Relaxed structures from a DFT study of the coincidence interface of Ir(111) with β-Si3N4(0001)

They can include metastable forms and reference structures, such as a clean host or a free molecule. Learned potentials proposed many of the starting structures, and made any amorphous part.

A slab (Ir100N96Si72), relaxed in r2SCAN with the first 42 atoms held:
268
Lattice="13.5935 0 0 -6.7967 11.7723 0 0 0 31.5996" pbc="T T F"
N 4.529 0.001 24.146
N 11.346 1.052 24.146
N 2.03 1.42 24.146
N 7.007 1.455 24.146
Si 5.227 1.643 24.146
Si -1.195 2.499 24.146
Si 9.554 3.709 24.146
N 11.326 3.925 24.146
N 4.549 4.976 24.146
N 8.827 5.344 24.146
N 0.21 5.38 24.146
Si -1.57 5.568 24.146
Si 5.602 6.423 24.146
Si 2.757 7.633 24.146
N 4.529 7.849 24.146
N -2.247 8.9 24.146
N 2.03 9.268 24.146
N 7.007 9.304 24.146
Si 5.227 9.492 24.146
Si -1.195 10.348 24.146
Si -4.039 11.557 24.146
N 9.06 0.001 25.599
Si 10.831 0.218 25.599
Si 7.987 1.427 25.599
Si 1.565 2.283 25.599
N -0.215 2.471 25.599
N 4.762 2.506 25.599
N 9.039 2.874 25.599
N 2.263 3.925 25.599
Si 4.035 4.142 25.599
Si 1.19 5.351 25.599
Si 8.362 6.207 25.599
N -2.035 6.43 25.599
N 6.582 6.395 25.599
N 2.243 6.798 25.599
N 9.06 7.849 25.599
Si -2.762 8.066 25.599
Si 7.987 9.275 25.599
Si 1.565 10.131 25.599
N -0.215 10.319 25.599
N 4.762 10.355 25.599
N -4.554 10.723 25.599
Ir 0.897 1.579 6.939
Ir 3.62 1.578 6.948
Ir 6.344 1.568 6.939
Ir 11.775 1.57 6.939
Ir -0.448 3.924 6.948
Ir 4.978 3.914 6.939
Ir 7.714 3.921 6.95
Ir -1.816 6.277 6.938
Ir 0.915 6.282 6.939
Ir 3.617 6.274 6.948
Ir 6.339 6.282 6.938
Ir 9.071 6.265 6.943
Ir -0.459 8.648 6.95
Ir 2.264 8.637 6.939
Ir 7.683 8.632 6.943
Ir -3.167 8.65 6.943
Ir -4.531 10.989 6.938
Ir 6.331 10.979 6.95
Ir 9.066 1.578 6.951
Ir 2.263 3.925 6.956
Ir 10.422 3.927 6.955
Ir 4.982 8.631 6.955
Ir -1.818 10.99 6.955
Ir 0.895 10.991 6.951
Ir 3.625 10.979 6.951
Ir 2.249 0.789 9.099
Ir 4.993 0.8 9.121
Ir 7.7 0.798 9.12
Ir 10.43 0.78 9.12
Ir 13.127 0.789 9.115
Ir 0.887 3.138 9.116
Ir 3.633 3.127 9.116
Ir 6.344 3.129 9.115
Ir 9.071 3.142 9.129
Ir 11.786 3.124 9.121
Ir -3.17 5.503 9.129
Ir -0.446 5.506 9.099
Ir 2.269 5.51 9.116
Ir 4.987 5.481 9.099
Ir 7.705 5.489 9.107
Ir 6.346 7.842 9.129
Ir 9.06 7.849 9.061
Ir -1.812 7.856 9.107
Ir 0.912 7.857 9.115
Ir 3.605 7.851 9.121
Ir -3.183 10.203 9.129
Ir -0.463 10.212 9.129
Ir 2.253 10.197 9.12
Ir 4.978 10.193 9.129
Ir 7.693 10.203 9.107
Ir 0.902 0.004 11.293
Ir 3.603 0.019 11.265
Ir 6.327 0.029 11.323
Ir 9.06 0.001 11.276
Ir 2.258 2.364 11.281
Ir 7.708 2.388 11.316
Ir 10.451 2.354 11.323
Ir -1.789 4.718 11.265
Ir 0.913 4.71 11.281
Ir 3.618 4.702 11.281
Ir 6.34 4.707 11.293
Ir 9.087 4.713 11.327
Ir 4.976 7.038 11.265
Ir -3.216 7.088 11.33
Ir -0.452 7.064 11.293
Ir 7.742 7.089 11.33
Ir -4.533 9.371 11.33
Ir -1.831 9.441 11.327
Ir 0.872 9.409 11.316
Ir 3.606 9.392 11.323
Ir 6.33 9.394 11.327
Ir 5.006 11.751 11.316
Ir -0.432 2.366 11.437
Ir 4.961 2.371 11.437
Ir 2.26 7.039 11.437
Ir 2.263 3.925 13.444
Ir -1.843 6.328 13.407
Ir 6.397 6.28 13.407
Ir -4.561 10.94 13.407
Ir 9.083 1.548 13.463
Ir 7.745 3.913 13.519
Ir 10.545 3.9 13.507
Ir 4.897 8.537 13.507
Ir -0.467 8.679 13.519
Ir 0.912 11.02 13.463
Ir 3.592 10.98 13.463
Ir 6.308 10.956 13.519
Ir -1.856 11.11 13.507
Ir 0.962 1.497 13.634
Ir 11.754 1.456 13.571
Ir 6.453 1.607 13.571
Ir 5.017 4.012 13.634
Ir 0.811 6.266 13.634
Ir 2.176 8.713 13.571
Ir 3.612 1.726 13.701
Ir -0.316 3.857 13.701
Ir 3.494 6.193 13.701
Ir 9.062 6.268 13.661
Ir -3.165 8.641 13.661
Ir 7.69 8.638 13.661
N 2.091 1.372 15.497
N 4.561 5.053 15.497
N 0.138 5.351 15.497
N 11.41 1.271 15.633
N 6.785 1.402 15.633
Si 5.09 1.516 15.617
Si -1.237 2.682 15.617
Si 9.352 3.836 15.554
N 11.153 4.033 15.616
N 8.841 5.476 15.571
Si -1.604 5.644 15.56
Si 5.685 6.415 15.56
Si 2.937 7.578 15.617
N 4.709 7.944 15.616
N -2.369 8.846 15.571
N 2.188 9.103 15.633
N 7.114 9.225 15.571
Si 5.438 9.603 15.554
Si -1.204 10.109 15.554
Si -4.088 11.489 15.56
N -2.275 11.57 15.616
N 9.06 0.001 16.8
N 2.263 3.925 16.787
Si 10.831 0.252 16.877
Si 7.957 1.409 16.877
Si 1.569 2.319 16.895
N 8.94 2.893 16.941
Si 4.001 4.127 16.895
Si 1.219 5.329 16.895
Si 1.595 10.114 16.877
N -0.182 10.224 16.941
N 4.828 10.431 16.941
N 4.655 2.492 16.987
N -0.174 2.571 16.987
Si 8.333 6.276 16.992
N -2.042 6.445 17.02
N 6.598 6.394 17.02
N 2.309 6.713 16.987
N 9.06 7.849 17.001
Si -2.807 8.006 16.992
Si 8.061 9.266 16.992
N -4.563 10.709 17.02
N 4.54 0.001 18.345
N 11.32 3.916 18.345
N 4.523 7.859 18.345
N 11.32 1.06 18.377
N 2.027 1.444 18.364
N 7.012 1.429 18.377
Si 5.254 1.628 18.399
Si -1.221 2.484 18.399
Si 9.538 3.736 18.38
N 4.53 4.961 18.364
N 0.233 5.37 18.364
N 8.83 5.359 18.407
Si -1.538 5.538 18.41
Si 5.561 6.41 18.41
Si 2.757 7.664 18.399
N -2.262 8.895 18.407
N 2.05 9.286 18.377
N 7.019 9.293 18.407
Si 5.258 9.492 18.38
Si -1.21 10.32 18.38
Si -4.03 11.599 18.41
N 9.06 0.001 19.796
Si 10.822 0.193 19.814
Si 8.012 1.431 19.814
Si 1.54 2.305 19.816
N -0.228 2.464 19.827
N 4.774 2.499 19.827
N 9.039 2.883 19.815
N 2.263 3.925 19.79
Si 4.028 4.109 19.816
Si 1.221 5.362 19.816
Si 8.337 6.226 19.847
N -2.021 6.416 19.835
N 6.563 6.39 19.835
N 2.243 6.813 19.827
Si -2.766 8.035 19.847
Si 8.015 9.287 19.847
Si 1.549 10.151 19.814
N -0.222 10.314 19.815
N 4.769 10.351 19.815
N -4.549 10.742 19.835
N 9.06 7.849 19.851
N 4.533 0.003 21.246
N 11.325 3.921 21.246
N 4.526 7.852 21.246
N 11.329 1.041 21.264
N 2.032 1.442 21.262
N 7.025 1.446 21.264
Si 5.258 1.621 21.263
Si -1.23 2.483 21.263
Si 9.56 3.737 21.258
N 4.529 4.966 21.262
N 0.228 5.367 21.262
N 8.824 5.356 21.279
Si -1.542 5.539 21.268
Si 5.563 6.413 21.268
Si 2.761 7.671 21.263
N -2.256 8.892 21.279
N 2.029 9.289 21.264
N 7.018 9.301 21.279
Si 5.249 9.472 21.258
Si -1.222 10.338 21.258
Si -4.029 11.595 21.268
N 9.06 0.001 22.735
Si 10.826 0.177 22.712
Si 8.024 1.442 22.712
Si 1.532 2.307 22.712
N -0.227 2.469 22.68
N 4.769 2.496 22.68
N 9.047 2.882 22.679
N 2.263 3.925 22.734
Si 4.03 4.101 22.712
Si 1.228 5.367 22.712
Si 8.328 6.231 22.72
N -2.028 6.418 22.682
N 6.568 6.395 22.682
N 2.248 6.81 22.68
N 9.06 7.849 22.747
Si -2.766 8.024 22.72
Si 8.025 9.293 22.72
Si 1.533 10.156 22.712
N -0.226 10.322 22.679
N 4.765 10.344 22.679
N -4.547 10.734 22.682

A slab (Ir101N96Si72), relaxed in r2SCAN with the first 42 atoms held:
269
Lattice="13.5935 0 0 -6.7967 11.7723 0 0 0 31.5996" pbc="T T F"
N 9.062 0.004 24.146
Si 10.833 0.221 24.146
Si 7.989 1.43 24.146
Si 1.567 2.286 24.146
N -0.213 2.474 24.146
N 4.764 2.509 24.146
N 9.042 2.877 24.146
N 2.265 3.928 24.146
Si 4.037 4.145 24.146
Si 1.192 5.354 24.146
Si 8.364 6.21 24.146
N -2.033 6.433 24.146
N 6.584 6.398 24.146
N 2.245 6.801 24.146
N -4.531 7.852 24.146
Si -2.76 8.069 24.146
Si 7.989 9.278 24.146
Si 1.567 10.134 24.146
N -0.213 10.322 24.146
N 4.764 10.357 24.146
N -4.552 10.725 24.146
N 4.531 0.004 25.599
N 11.348 1.055 25.599
N 2.032 1.423 25.599
N 7.009 1.458 25.599
Si 5.229 1.646 25.599
Si -1.193 2.502 25.599
Si 9.556 3.712 25.599
N -2.266 3.928 25.599
N 4.551 4.979 25.599
N 8.829 5.347 25.599
N 0.212 5.382 25.599
Si -1.568 5.57 25.599
Si 5.604 6.426 25.599
Si 2.759 7.636 25.599
N 4.531 7.852 25.599
N -2.245 8.903 25.599
N 2.032 9.271 25.599
N 7.009 9.307 25.599
Si 5.229 9.495 25.599
Si -1.193 10.35 25.599
Si -4.037 11.56 25.599
Ir 5.497 1.631 6.839
Ir 8.229 1.613 6.825
Ir 4.131 3.982 6.824
Ir 6.862 3.984 6.823
Ir 9.587 3.98 6.832
Ir -2.641 6.347 6.832
Ir 2.778 6.35 6.833
Ir 5.506 6.346 6.829
Ir 8.237 6.355 6.822
Ir 0.068 11.045 6.839
Ir 0.068 1.624 6.859
Ir 2.77 1.643 6.866
Ir 10.94 1.614 6.87
Ir -1.286 3.988 6.853
Ir 1.425 3.979 6.871
Ir 0.062 6.352 6.854
Ir -4.009 8.697 6.865
Ir -1.282 8.7 6.862
Ir 1.427 8.679 6.86
Ir 4.136 8.698 6.855
Ir 6.88 8.704 6.868
Ir -2.65 11.043 6.856
Ir 2.782 11.046 6.865
Ir -5.375 11.054 6.865
Ir 5.508 11.052 6.865
Ir 1.42 0.844 9.046
Ir 4.136 0.84 9.021
Ir 6.84 0.827 9.011
Ir 9.581 0.838 9.039
Ir 12.307 0.844 9.045
Ir 0.064 3.2 9.038
Ir 2.781 3.204 9.038
Ir 5.487 3.206 8.977
Ir 8.231 3.184 8.954
Ir 10.952 3.194 9.019
Ir -1.283 5.555 9.011
Ir 1.418 5.561 9.009
Ir 4.135 5.586 8.984
Ir 6.876 5.573 8.956
Ir 9.616 5.553 8.994
Ir -2.639 7.915 9.015
Ir 2.784 7.911 9.031
Ir 5.502 7.92 9.013
Ir 8.229 7.914 9.033
Ir -4.01 10.269 9.036
Ir -1.297 10.268 9.026
Ir 1.422 10.256 9.02
Ir 4.147 10.263 9.031
Ir 6.861 10.273 9.047
Ir 0.067 7.908 9.058
Ir 6.846 2.435 11.116
Ir 8.231 4.749 11.108
Ir 5.513 4.806 11.127
Ir 2.775 0.061 11.233
Ir 8.179 0.075 11.196
Ir 10.942 0.054 11.241
Ir -1.29 2.407 11.236
Ir 1.416 2.413 11.244
Ir 4.137 2.431 11.219
Ir 9.579 2.415 11.216
Ir 2.803 4.813 11.187
Ir -3.977 7.097 11.186
Ir -1.291 7.112 11.242
Ir 1.432 7.122 11.249
Ir 6.878 7.128 11.208
Ir -5.37 9.487 11.239
Ir 0.056 9.477 11.227
Ir 2.778 9.49 11.245
Ir 5.502 9.482 11.234
Ir 0.059 0.061 11.35
Ir 5.483 0.088 11.284
Ir -2.652 4.74 11.256
Ir 0.093 4.768 11.264
Ir 4.171 7.138 11.284
Ir -2.671 9.458 11.263
Ir 6.869 4.012 13.242
Ir 8.128 1.632 13.304
Ir 4.206 4.12 13.285
Ir 8.311 6.221 13.272
Ir -1.328 3.938 13.4
Ir 1.512 4.015 13.444
Ir -4.029 8.597 13.442
Ir 4.188 8.685 13.411
Ir 6.88 8.724 13.444
Ir -2.687 11.091 13.405
Ir 2.703 11.072 13.376
Ir 2.733 1.63 13.458
Ir 10.912 1.57 13.474
Ir -0.022 1.656 13.533
Ir -2.568 6.238 13.528
Ir 0.102 6.302 13.48
Ir -1.342 8.669 13.481
Ir 1.404 8.718 13.47
Ir -0.089 11.017 13.53
Ir 5.501 10.969 13.544
Ir -5.316 11.079 13.526
Ir 9.577 3.896 13.618
Ir 2.822 6.452 13.56
Ir 5.358 1.706 13.731
Ir 5.684 6.369 13.665
Ir 7.123 2.819 15.416
N 8.965 3.384 15.416
Si 10.84 0.266 15.501
Si 7.551 0.492 15.531
Si 1.616 2.223 15.52
Si 1.163 5.446 15.528
Si -2.617 8.106 15.506
Si 7.917 9.317 15.527
Si 1.558 9.795 15.517
N 4.917 10.536 15.533
N -4.82 10.804 15.548
N 2.353 11.455 15.497
N -0.105 2.253 15.552
N 2.171 3.908 15.558
Si 4.017 4.1 15.554
N 6.575 6.389 15.591
Si 8.311 6.369 15.566
N -2.229 6.451 15.59
N 2.429 6.579 15.619
N -4.448 8.031 15.552
N 5.002 2.565 15.656
N -0.007 10.654 15.717
N -2.221 3.93 16.834
Si -1.207 2.464 16.868
Si 9.623 3.874 16.936
Si -1.567 5.562 16.89
Si 5.559 6.436 16.944
Si 2.835 7.573 16.944
N 4.548 7.882 16.872
Si 5.273 9.501 16.882
Si -4.099 11.585 16.89
N -2.322 11.741 16.858
N 11.26 1.116 16.961
N 6.96 1.306 17.048
N 2.142 1.459 16.991
N 4.538 4.973 16.974
N 0.186 5.409 16.956
N 8.879 5.477 16.978
N -2.167 8.937 16.961
N 2.004 9.123 17.017
N 6.993 9.253 16.993
Si -1.22 10.385 16.972
Si 5.164 1.546 17.055
N 9.041 2.927 18.334
N 2.257 3.927 18.349
N 2.265 11.753 18.326
Si 10.83 0.185 18.371
Si 8.059 1.44 18.409
Si 1.54 2.308 18.386
N -0.228 2.463 18.35
N 4.748 2.489 18.44
Si 4.018 4.122 18.409
Si 1.217 5.366 18.383
Si 8.335 6.28 18.411
N -2.027 6.424 18.373
N 6.564 6.412 18.401
N 2.296 6.762 18.411
N -4.515 7.89 18.36
Si -2.742 8.042 18.379
Si 8.018 9.305 18.392
Si 1.54 10.118 18.395
N -0.223 10.345 18.411
N 4.763 10.347 18.355
N -4.551 10.747 18.369
N 4.54 0.007 19.815
N 11.333 1.043 19.807
N 2.021 1.436 19.821
N 7.043 1.477 19.832
Si -1.225 2.492 19.799
Si 9.558 3.758 19.815
N -2.271 3.932 19.79
N 4.55 4.966 19.834
N 0.224 5.382 19.818
N 8.82 5.373 19.824
Si -1.544 5.555 19.813
Si 5.575 6.422 19.838
Si 2.77 7.653 19.835
N 4.53 7.855 19.817
N -2.242 8.892 19.821
N 2.021 9.27 19.832
N 7.02 9.317 19.823
Si 5.25 9.478 19.807
Si -1.219 10.338 19.847
Si -4.032 11.597 19.815
Si 5.267 1.626 19.868
N 9.066 0.005 21.243
N 2.265 3.926 21.247
N -4.533 7.857 21.249
Si 10.831 0.187 21.253
Si 8.034 1.445 21.271
Si 1.535 2.308 21.257
N -0.235 2.481 21.252
N 4.772 2.495 21.29
N 9.06 2.895 21.258
Si 4.028 4.112 21.27
Si 1.224 5.363 21.259
Si 8.337 6.238 21.268
N -2.031 6.416 21.262
N 6.568 6.408 21.277
N 2.259 6.807 21.277
Si -2.768 8.033 21.258
Si 8.02 9.295 21.259
Si 1.544 10.157 21.266
N -0.225 10.332 21.28
N 4.766 10.342 21.257
N -4.533 10.739 21.26
N 4.531 0.003 22.741
N 11.342 1.044 22.675
N 2.022 1.434 22.677
N 7.025 1.458 22.682
Si 5.266 1.619 22.727
Si -1.229 2.486 22.707
Si 9.564 3.754 22.712
N -2.264 3.929 22.733
N 4.543 4.972 22.684
N 0.224 5.38 22.678
N 8.825 5.358 22.681
Si -1.534 5.548 22.71
Si 5.565 6.413 22.718
Si 2.764 7.676 22.717
N 4.531 7.855 22.739
N -2.252 8.891 22.678
N 2.029 9.283 22.682
N 7.022 9.311 22.679
Si 5.262 9.474 22.708
Si -1.232 10.332 22.72
Si -4.034 11.601 22.711

A periodic cell (Ir125N96Si72), relaxed in r2SCAN with the first 67 atoms held:
293
Lattice="13.5935 0 0 -6.7967 11.7723 0 -0.6622 -0.2067 22.9038" pbc="T T T"
Ir 10.735 1.868 0.918
Ir 0.954 4.197 0.899
Ir -2.969 6.338 0.912
Ir -0.175 1.789 0.972
Ir 5.171 1.795 0.965
Ir 9.219 4.051 1
Ir -0.32 6.565 0.985
Ir -3.002 11.196 0.97
Ir -0.253 11.193 0.964
Ir 3.691 4.161 1.117
Ir 6.486 4.155 1.113
Ir 7.773 6.46 1.059
Ir 2.485 6.605 1.05
Ir -4.312 8.729 1.108
Ir 1.13 8.877 1.1
Ir 5.256 11.116 1.055
Ir -5.702 11.151 1.111
Ir 2.544 11.29 1.099
Ir 2.469 1.737 1.224
Ir 7.839 1.787 1.21
Ir -1.621 4.132 1.164
Ir 5.148 6.513 1.187
Ir 6.515 8.815 1.185
Ir -1.596 8.893 1.208
Ir 3.842 8.855 1.173
Si 2.797 -0.15 20.527
N 4.523 0.003 20.493
N 11.264 1.145 20.53
N 2.027 1.412 20.499
N 6.979 1.462 20.493
Si 5.244 1.575 20.526
N 0.154 5.288 20.538
N 8.917 5.367 20.544
N -2.249 8.92 20.494
N 1.953 9.21 20.546
Si -1.275 10.36 20.513
Si -1.239 2.528 20.637
Si 9.57 3.732 20.637
N 4.636 4.958 20.591
Si -1.589 5.54 20.64
Si 2.742 7.613 20.641
N 6.962 9.413 20.576
N -2.284 3.933 20.745
Si 5.614 6.447 20.665
N 4.514 7.858 20.723
Si 5.185 9.518 20.65
N 8.872 -0.081 21.895
Si 10.645 0.282 21.908
N 4.719 2.359 21.942
N 2.426 3.825 21.91
Si 1.222 5.179 21.908
Si 8.481 6.345 21.916
N 6.786 6.453 21.904
N 2.162 6.594 21.884
N -4.546 8.063 21.905
Si 1.342 10.043 21.937
N -0.333 10.408 21.933
N 4.593 10.528 21.892
N -4.419 10.777 21.939
Si 7.887 1.444 21.959
Si 1.595 2.211 21.965
N -0.151 2.511 22.03
N 9.013 2.805 22.03
Si 4.23 4.003 21.976
N -2.12 6.487 22.029
Si -2.733 8.147 21.959
Si -5.604 9.538 21.964
Ir 11.976 1.026 3.171
Ir 1.071 5.693 3.168
Ir 9.269 5.687 3.179
Ir 1.073 0.99 3.332
Ir 3.857 0.973 3.274
Ir 6.496 0.97 3.273
Ir 9.273 1.031 3.339
Ir -0.267 3.346 3.32
Ir 5.147 3.345 3.282
Ir 7.897 3.366 3.321
Ir 10.622 3.364 3.34
Ir -1.62 5.696 3.315
Ir 3.774 5.709 3.315
Ir 6.526 5.683 3.321
Ir -2.973 8.033 3.342
Ir -0.256 8.048 3.305
Ir 7.902 8.029 3.303
Ir 2.434 8.077 3.3
Ir -4.335 10.393 3.276
Ir 1.105 10.444 3.271
Ir 6.546 10.422 3.334
Ir -1.629 10.464 3.273
Ir 3.834 10.452 3.297
Ir 2.426 3.343 3.36
Ir 5.167 8.061 3.356
Ir -0.281 0.209 5.546
Ir 2.436 0.212 5.51
Ir 5.166 0.22 5.524
Ir 7.897 0.224 5.474
Ir 10.627 0.205 5.52
Ir -1.63 2.546 5.512
Ir 1.079 2.558 5.541
Ir 3.809 2.558 5.512
Ir 6.54 2.564 5.506
Ir 9.261 2.587 5.539
Ir -2.995 4.938 5.52
Ir -0.245 4.918 5.506
Ir 2.448 4.933 5.505
Ir 5.152 4.905 5.511
Ir 7.887 4.939 5.52
Ir -4.362 7.267 5.491
Ir -1.612 7.26 5.493
Ir 1.121 7.274 5.506
Ir 3.798 7.28 5.54
Ir 6.528 7.266 5.549
Ir -5.701 9.627 5.515
Ir -2.994 9.626 5.492
Ir -0.269 9.636 5.484
Ir 2.453 9.638 5.503
Ir 5.179 9.634 5.555
Ir 5.189 1.787 7.718
Ir 7.913 1.797 7.723
Ir -1.61 4.149 7.693
Ir 1.093 4.146 7.738
Ir 3.794 4.136 7.72
Ir 6.539 4.134 7.72
Ir -3.045 6.536 7.738
Ir -0.253 6.494 7.679
Ir 5.151 6.466 7.722
Ir -1.628 8.829 7.66
Ir 1.091 8.839 7.681
Ir 3.789 8.837 7.73
Ir -2.982 11.181 7.668
Ir 2.473 11.202 7.69
Ir -0.196 11.25 7.681
Ir -0.275 1.758 7.787
Ir 2.469 1.758 7.766
Ir 10.643 1.791 7.756
Ir 9.259 4.16 7.761
Ir 7.902 6.52 7.797
Ir -4.355 8.83 7.763
Ir 6.515 8.842 7.762
Ir -5.717 11.217 7.758
Ir 2.42 6.488 7.877
Ir 5.169 11.169 7.86
Ir -1.498 10.416 9.714
Ir -1.669 5.816 9.786
Ir -0.292 8.038 9.833
Ir 3.916 0.915 9.934
Ir 9.289 0.994 9.87
Ir -0.246 3.273 9.948
Ir 2.451 3.33 9.876
Ir 5.206 3.285 9.95
Ir 6.53 5.685 9.927
Ir 5.072 7.993 9.873
Ir 1.152 10.381 9.892
Ir -4.342 10.453 9.884
Ir 11.904 0.937 10.019
Ir 1.155 1.045 10.035
Ir 6.702 0.982 9.971
Ir 7.938 3.36 9.958
Ir 10.673 3.417 9.952
Ir 3.8 5.56 10.015
Ir 9.211 5.807 10.04
Ir 7.838 8.109 10.03
Ir 6.572 10.417 10.045
Ir 0.972 5.628 10.109
Ir -2.944 8.199 10.101
Ir 2.316 7.995 10.194
Ir 3.781 10.351 10.202
N 2.163 9.653 11.505
N 7.009 9.307 11.898
N 4.32 0.197 12.027
N 11.58 1.089 12.044
N 1.691 1.235 12.034
N 6.805 1.331 12.04
Si 5.172 1.828 11.95
Si -1.178 2.578 12.033
Si 9.373 3.759 11.988
N -2.402 3.864 12.042
Si -1.573 5.518 12.034
Si 5.787 6.308 12.008
Si 3.227 6.899 12.044
N 4.78 7.82 12.008
N -2.336 8.891 12.018
Si 5.243 9.521 11.98
Si -1.438 10.38 11.976
Si -4.208 11.55 11.988
N 0.152 5.423 12.055
N 8.99 5.415 12.06
N 4.256 5.403 12.183
N 9.072 0.047 13.216
Si 1.545 10.219 13.176
Si 10.858 0.213 13.315
Si 7.951 1.417 13.309
N 2.203 3.911 13.299
Si -5.585 9.285 13.349
N -0.247 10.324 13.28
Si 1.462 2.297 13.354
N 4.71 2.635 13.414
N 8.944 2.872 13.411
Si 3.913 4.186 13.419
Si 1.157 5.337 13.406
Si 8.387 6.248 13.411
N -2.096 6.407 13.439
N 2.237 6.745 13.443
N -4.571 7.863 13.366
Si -2.82 8.013 13.382
N 4.755 10.358 13.416
N -4.571 10.686 13.443
N -0.238 2.62 13.485
N 6.635 6.322 13.487
N 4.519 0.015 14.744
N 2.005 9.315 14.674
N 11.32 1.05 14.807
N 2.003 1.445 14.808
N 6.991 1.444 14.797
Si 5.232 1.659 14.797
Si 9.517 3.739 14.836
N -2.314 3.927 14.831
Si 2.732 7.692 14.8
N 4.51 7.851 14.785
N -2.267 8.887 14.814
N 6.997 9.285 14.806
Si 5.242 9.472 14.834
Si -1.231 10.33 14.769
Si -4.055 11.6 14.82
Si -1.263 2.508 14.864
N 4.487 5.002 14.867
N 0.182 5.389 14.859
N 8.833 5.364 14.86
Si -1.586 5.547 14.863
Si 5.558 6.409 14.866
N 9.044 0.006 16.201
Si 10.809 0.191 16.234
Si 7.994 1.439 16.225
Si 1.517 2.319 16.244
N 4.749 2.511 16.25
Si -5.599 9.289 16.248
Si 1.532 10.16 16.169
N -0.235 10.318 16.202
N -0.253 2.485 16.292
N 9.024 2.884 16.278
N 2.239 3.946 16.258
Si 4.005 4.126 16.285
Si 1.197 5.39 16.266
Si 8.323 6.233 16.275
N -2.06 6.421 16.296
N 6.551 6.406 16.299
N 2.217 6.851 16.255
N -4.552 7.857 16.264
Si -2.786 8.043 16.251
N 4.744 10.342 16.266
N -4.568 10.74 16.253
N 4.516 0.006 17.646
N 2.013 9.295 17.639
N 11.32 1.044 17.68
N 2.007 1.447 17.678
N 7.009 1.456 17.669
Si 5.236 1.63 17.674
Si -1.245 2.492 17.728
Si 9.54 3.745 17.72
N -2.287 3.93 17.749
N 4.527 4.98 17.722
N 0.204 5.396 17.703
N 8.801 5.358 17.708
Si -1.565 5.552 17.731
Si 5.558 6.429 17.739
Si 2.746 7.677 17.702
N 4.51 7.859 17.728
N -2.266 8.894 17.678
N 6.996 9.315 17.695
Si 5.226 9.481 17.717
Si -1.232 10.343 17.651
Si -4.05 11.595 17.678
N 9.05 0 19.143
Si 10.815 0.195 19.116
Si 8.011 1.447 19.101
Si 1.519 2.319 19.113
N 4.747 2.496 19.112
Si 1.201 5.379 19.129
Si 8.319 6.231 19.136
N 2.248 6.808 19.137
Si -2.786 8.034 19.109
Si -5.606 9.312 19.136
Si 1.522 10.143 19.096
N -0.237 10.332 19.086
N 4.726 10.346 19.147
N -4.554 10.737 19.111
N -0.253 2.482 19.169
N 9.039 2.896 19.166
N 2.253 3.944 19.175
Si 4.035 4.119 19.156
N -2.049 6.415 19.171
N 6.56 6.431 19.166
N -4.56 7.859 19.168
